Relaxed structures: P21/c ZrO2(110) on P63/m PrBr3(11-20)

3 cells of ZrO2(110) on 2 of PrBr3(11-20), with [1-11] along [0001]; the film is strained by +4.0% and +1.0% in the plane and −1.7% along its normal. The learned potential PET-MAD placed the film on the substrate, for up to three pairs of terminations. DFT then relaxed up to 6 Å on each side of the interface, with the rest of the substrate held and the rest of the film rigid, and the same atoms of each slab alone.

The interface (60 Br, 120 O, 20 Pr and 60 Zr atoms), relaxed in r2SCAN+rVV10:
260
Lattice="8.8832 0 0 0 13.7427 0 0 0 51.84" pbc="T T F"
Br 3.335 11.335 6.703
Br 7.776 11.335 6.703
Br 1.114 0.577 7.429
Br 5.556 0.577 7.429
Br 1.112 4.038 7.722
Br 5.553 4.038 7.722
Pr 1.109 11.469 8.733
Pr 5.55 11.469 8.733
Pr 3.33 2.319 8.813
Pr 7.771 2.319 8.813
Br 3.334 9.444 9.588
Br 7.776 9.444 9.588
Br 3.331 13.158 10.01
Br 7.772 13.158 10.01
Br 3.333 4.829 10.638
Br 7.775 4.829 10.638
Br 1.112 2.034 10.917
Br 5.553 2.034 10.917
Br 1.112 7.454 11.515
Br 5.553 7.454 11.515
Br 1.11 11.096 11.903
Br 5.552 11.096 11.903
Pr 1.11 4.581 12.777
Pr 5.552 4.581 12.777
Pr 3.331 9.162 12.777
Pr 7.773 9.162 12.777
Br 3.331 2.639 13.619
Br 7.773 2.639 13.619
Br 3.331 6.28 14.038
Br 7.773 6.28 14.038
Br 3.331 11.694 14.642
Br 7.773 11.694 14.642
Br 1.11 8.919 14.88
Br 5.552 8.919 14.88
Br 1.11 0.591 15.484
Br 5.552 0.591 15.484
Br 1.11 4.232 15.903
Br 5.552 4.232 15.903
Pr 3.331 2.29 16.745
Pr 7.773 2.29 16.745
Pr 1.11 11.452 16.745
Pr 5.552 11.452 16.745
Br 3.331 9.511 17.586
Br 7.773 9.511 17.586
Br 3.331 13.152 18.006
Br 7.773 13.152 18.006
Br 3.331 4.823 18.61
Br 7.773 4.823 18.61
Br 1.11 2.048 18.847
Br 5.552 2.048 18.847
Br 1.11 7.462 19.451
Br 5.552 7.462 19.451
Br 1.11 11.103 19.871
Br 5.552 11.103 19.871
Pr 1.11 4.581 20.712
Pr 5.552 4.581 20.712
Pr 3.331 9.162 20.712
Pr 7.773 9.162 20.712
Br 3.337 2.607 21.521
Br 7.789 2.648 21.568
Br 3.329 6.274 21.955
Br 7.777 6.286 21.953
Br 3.328 11.687 22.547
Br 7.761 11.658 22.586
Br 1.099 8.9 22.844
Br 5.536 8.908 22.849
Br 1.067 0.529 23.378
Br 5.66 0.513 23.399
Br 5.569 4.254 23.811
Br 1.142 4.256 23.861
Pr 3.376 2.146 24.553
Pr 7.832 2.272 24.691
Pr 1.105 11.406 24.652
Pr 5.506 11.416 24.706
Br 3.265 9.662 25.707
Br 7.695 9.774 25.812
Br 3.33 13.12 25.961
Br 7.864 13.225 26.065
Br 5.511 2.417 26.563
Br 1.336 2.312 26.671
O 8.734 3.861 28.821
O 2.906 8.41 28.808
O 5.859 12.996 28.78
O 3.132 0.581 28.935
O 7.199 1.409 28.914
O 6.037 5.188 28.945
O 1.222 5.998 28.858
O 0.169 9.761 28.928
O 4.237 10.585 28.854
Zr 2.047 4.106 29.148
O 6.947 7.736 29.084
O 1.058 12.3 29.058
Zr 8.035 13.269 29.147
O 3.943 3.141 29.16
Zr 5.058 8.682 29.176
Zr 5.038 1.225 29.283
Zr 7.963 5.801 29.305
Zr 2.092 10.373 29.288
O 0.32 0.772 30.252
O 3.223 5.362 30.252
O 6.217 9.934 30.271
Zr 8.137 2.617 30.39
Zr 2.219 7.194 30.362
Zr 5.205 11.786 30.358
Zr 5.095 4.434 30.492
Zr 8.101 9.021 30.474
Zr 2.184 13.588 30.479
O 1.383 3.235 30.736
O 4.378 7.792 30.744
O 7.349 12.368 30.724
O 5.916 2.477 30.813
O 8.878 7.061 30.811
O 2.972 11.624 30.804
O 4.584 0.106 30.967
O 7.51 4.703 30.985
O 1.614 9.278 30.964
O 2.453 1.055 32.252
O 5.389 5.639 32.265
O 8.373 10.213 32.255
O 3.865 3.355 32.37
O 2.611 7.003 32.444
O 6.828 7.934 32.374
O 5.584 11.583 32.443
O 0.912 12.514 32.367
O 8.542 2.416 32.451
Zr 4.791 1.442 32.598
Zr 7.75 6.029 32.607
Zr 1.832 10.604 32.602
Zr 1.735 3.186 32.773
Zr 4.694 7.763 32.777
Zr 7.655 12.344 32.767
O 6.606 0.389 32.953
O 0.679 4.967 32.961
O 3.641 9.551 32.961
O 5.965 2.77 33.753
O 0.043 7.351 33.753
O 3.004 11.932 33.753
Zr 4.876 4.521 34.014
Zr 7.837 9.102 34.014
Zr 1.915 13.683 34.014
Zr 7.741 1.73 34.187
Zr 1.819 6.311 34.187
Zr 4.78 10.892 34.187
O 3.963 0.778 34.298
O 6.924 5.359 34.298
O 1.002 9.94 34.298
O 2.716 4.353 34.404
O 5.677 8.934 34.404
O 8.638 13.515 34.404
O 1.207 2.066 34.482
O 4.168 6.647 34.482
O 7.129 11.227 34.482
O 8.045 3.052 35.837
O 2.123 7.633 35.837
O 5.084 12.214 35.837
O 6.539 0.764 35.915
O 0.617 5.345 35.915
O 3.578 9.925 35.915
O 5.288 4.338 36.021
O 8.249 8.919 36.021
O 2.327 13.5 36.021
Zr 1.512 3.39 36.132
Zr 4.473 7.971 36.132
Zr 7.435 12.552 36.132
Zr 4.377 0.597 36.306
Zr 7.338 5.178 36.306
Zr 1.416 9.759 36.306
O 3.287 2.347 36.569
O 6.248 6.928 36.569
O 0.326 11.509 36.569
O 8.604 0.177 37.33
O 2.682 4.758 37.33
O 5.644 9.339 37.33
Zr 7.515 1.928 37.59
Zr 1.593 6.509 37.59
Zr 4.554 11.09 37.59
Zr 4.458 3.717 37.764
Zr 7.419 8.298 37.764
Zr 1.497 12.879 37.764
O 0.68 2.766 37.875
O 3.641 7.347 37.875
O 6.602 11.928 37.875
O 5.355 1.76 37.98
O 8.316 6.341 37.98
O 2.393 10.922 37.98
O 6.807 4.053 38.058
O 0.885 8.634 38.058
O 3.846 13.215 38.058
O 1.801 0.459 39.414
O 4.762 5.04 39.414
O 7.723 9.621 39.414
O 3.256 2.751 39.492
O 6.217 7.332 39.492
O 0.295 11.913 39.492
O 7.928 1.745 39.597
O 2.005 6.326 39.597
O 4.967 10.907 39.597
Zr 4.152 0.796 39.708
Zr 7.113 5.377 39.708
Zr 1.191 9.958 39.708
Zr 1.094 2.585 39.882
Zr 4.055 7.166 39.882
Zr 7.016 11.747 39.882
O 0.004 4.335 40.145
O 2.965 8.915 40.145
O 5.926 13.496 40.145
O 5.287 2.135 40.928
O 8.248 6.716 40.928
O 2.326 11.297 40.928
Zr 4.238 3.923 41.115
Zr 7.199 8.504 41.115
Zr 1.277 13.085 41.115
Zr 7.1 1.078 41.296
Zr 1.177 5.659 41.296
Zr 4.138 10.24 41.296
O 3.347 0.105 41.451
O 2.106 3.758 41.521
O 6.308 4.686 41.451
O 5.067 8.338 41.521
O 0.386 9.267 41.451
O 8.028 12.919 41.521
O 0.559 1.478 41.641
O 3.521 6.059 41.641
O 6.482 10.64 41.641
O 7.301 2.405 42.936
O 1.379 6.985 42.936
O 4.34 11.566 42.936
O 5.963 0.038 43.086
O 4.561 3.874 43.148
O 0.041 4.619 43.086
O 7.522 8.455 43.148
O 3.002 9.2 43.086
O 1.6 13.036 43.148
Zr 0.842 2.679 43.427
Zr 3.803 7.26 43.427
Zr 6.764 11.84 43.427
Zr 6.708 4.489 43.537
Zr 0.786 9.07 43.537
Zr 3.747 13.65 43.537
O 2.714 1.736 43.652
O 5.675 6.317 43.652
O 8.636 10.898 43.652
Zr 6.864 1.312 44.61
Zr 0.942 5.893 44.61
Zr 3.903 10.474 44.61
Zr 3.895 3.001 44.727
Zr 6.856 7.581 44.727
Zr 0.934 12.162 44.727
O 1.999 3.973 44.797
O 4.96 8.554 44.797
O 7.921 13.135 44.797
O 4.734 1.12 45.028
O 8.775 1.951 44.977
O 7.696 5.701 45.028
O 2.853 6.532 44.977
O 1.773 10.281 45.028
O 5.814 11.113 44.977
O 6.028 3.286 45.109
O 0.106 7.867 45.109
O 3.067 12.448 45.109

The strained slab of P21/c ZrO2(110) alone (120 O and 60 Zr atoms), relaxed in r2SCAN+rVV10:
180
Lattice="8.8832 0 0 0 13.7427 0 0 0 30.24" pbc="T T F"
O 7.18 1.436 7.044
O 8.834 3.849 6.968
O 1.258 6.017 7.044
O 2.912 8.43 6.968
O 4.219 10.598 7.044
O 5.873 13.011 6.968
O 3.122 0.608 7.11
O 6.083 5.189 7.11
O 0.16 9.77 7.11
O 3.99 3.159 7.27
Zr 2.094 4.125 7.342
O 6.951 7.74 7.27
Zr 5.055 8.706 7.342
O 1.028 12.321 7.27
Zr 8.016 13.287 7.342
Zr 5.039 1.238 7.457
Zr 8 5.819 7.457
Zr 2.078 10.4 7.457
O 0.297 0.794 8.437
O 3.258 5.375 8.437
O 6.219 9.955 8.437
Zr 8.158 2.637 8.533
Zr 2.236 7.218 8.533
Zr 5.197 11.799 8.533
Zr 5.136 4.449 8.651
Zr 8.097 9.029 8.651
Zr 2.175 13.61 8.651
O 1.422 3.233 8.915
O 4.383 7.814 8.915
O 7.344 12.395 8.915
O 5.931 2.493 8.981
O 0.009 7.074 8.981
O 2.97 11.654 8.981
O 4.591 0.134 9.134
O 7.552 4.715 9.134
O 1.63 9.296 9.134
O 2.459 1.067 10.428
O 5.42 5.647 10.428
O 8.381 10.228 10.428
O 3.877 3.368 10.546
O 6.838 7.949 10.546
O 0.916 12.529 10.546
O 8.547 2.436 10.617
O 2.624 7.017 10.617
O 5.586 11.598 10.617
Zr 4.801 1.46 10.773
Zr 7.763 6.041 10.773
Zr 1.84 10.622 10.773
Zr 1.742 3.199 10.947
Zr 4.703 7.78 10.947
Zr 7.664 12.361 10.947
O 6.611 0.403 11.133
O 0.689 4.984 11.133
O 3.65 9.565 11.133
O 5.975 2.786 11.925
O 0.053 7.367 11.925
O 3.014 11.948 11.925
Zr 4.885 4.537 12.186
Zr 7.846 9.117 12.186
Zr 1.924 13.698 12.186
Zr 7.75 1.745 12.359
Zr 1.828 6.326 12.359
Zr 4.789 10.907 12.359
O 3.972 0.794 12.47
O 6.933 5.375 12.47
O 1.011 9.956 12.47
O 2.725 4.369 12.576
O 5.686 8.95 12.576
O 8.647 13.531 12.576
O 1.216 2.081 12.654
O 4.177 6.662 12.654
O 7.138 11.243 12.654
O 8.054 3.068 14.009
O 2.132 7.649 14.009
O 5.093 12.229 14.009
O 6.548 0.779 14.087
O 0.626 5.36 14.087
O 3.587 9.941 14.087
O 5.298 4.354 14.193
O 8.259 8.934 14.193
O 2.337 13.515 14.193
Zr 1.522 3.405 14.304
Zr 4.483 7.986 14.304
Zr 7.444 12.567 14.304
Zr 4.386 0.613 14.478
Zr 7.347 5.194 14.478
Zr 1.425 9.775 14.478
O 3.297 2.362 14.741
O 6.258 6.943 14.741
O 0.336 11.524 14.741
O 8.614 0.193 15.502
O 2.692 4.773 15.502
O 5.653 9.354 15.502
Zr 7.525 1.943 15.762
Zr 1.602 6.524 15.762
Zr 4.563 11.105 15.762
Zr 4.467 3.733 15.936
Zr 7.428 8.314 15.936
Zr 1.506 12.895 15.936
O 0.689 2.781 16.047
O 3.65 7.362 16.047
O 6.611 11.943 16.047
O 5.364 1.776 16.152
O 6.816 4.069 16.23
O 8.325 6.356 16.152
O 0.894 8.65 16.23
O 2.403 10.937 16.152
O 3.855 13.231 16.23
O 1.81 0.474 17.586
O 4.771 5.055 17.586
O 7.732 9.636 17.586
O 3.265 2.767 17.664
O 6.226 7.348 17.664
O 0.304 11.928 17.664
O 7.937 1.76 17.769
O 2.015 6.341 17.769
O 4.976 10.922 17.769
Zr 4.161 0.812 17.88
Zr 7.122 5.393 17.88
Zr 1.2 9.974 17.88
Zr 1.103 2.6 18.054
Zr 4.064 7.181 18.054
Zr 7.025 11.762 18.054
O 0.014 4.35 18.317
O 2.975 8.931 18.317
O 5.936 13.512 18.317
O 5.296 2.151 19.1
O 8.257 6.732 19.1
O 2.335 11.313 19.1
Zr 4.247 3.939 19.287
Zr 7.209 8.52 19.287
Zr 1.286 13.101 19.287
Zr 7.109 1.094 19.468
Zr 1.187 5.675 19.468
Zr 4.148 10.256 19.468
O 3.357 0.121 19.623
O 6.318 4.702 19.623
O 0.396 9.283 19.623
O 2.115 3.773 19.693
O 5.076 8.354 19.693
O 8.037 12.935 19.693
O 0.569 1.494 19.813
O 3.53 6.075 19.813
O 6.491 10.656 19.813
O 7.31 2.42 21.108
O 1.388 7.001 21.108
O 4.349 11.582 21.108
O 5.973 0.054 21.258
O 4.571 3.89 21.32
O 0.051 4.635 21.258
O 7.532 8.47 21.32
O 3.012 9.215 21.258
O 1.61 13.051 21.32
Zr 0.851 2.694 21.598
Zr 3.812 7.275 21.598
Zr 6.774 11.856 21.598
Zr 6.717 4.504 21.709
Zr 0.795 9.085 21.709
Zr 3.756 13.666 21.709
O 2.723 1.752 21.824
O 5.684 6.333 21.824
O 8.645 10.914 21.824
Zr 6.873 1.328 22.782
Zr 0.951 5.909 22.782
Zr 3.912 10.489 22.782
Zr 3.905 3.016 22.899
Zr 6.866 7.597 22.899
Zr 0.944 12.178 22.899
O 2.008 3.988 22.969
O 4.97 8.569 22.969
O 7.931 13.15 22.969
O 8.785 1.967 23.149
O 2.863 6.547 23.149
O 5.824 11.128 23.149
O 4.744 1.135 23.2
O 7.705 5.716 23.2
O 1.783 10.297 23.2
O 6.038 3.302 23.281
O 0.116 7.883 23.281
O 3.077 12.464 23.281
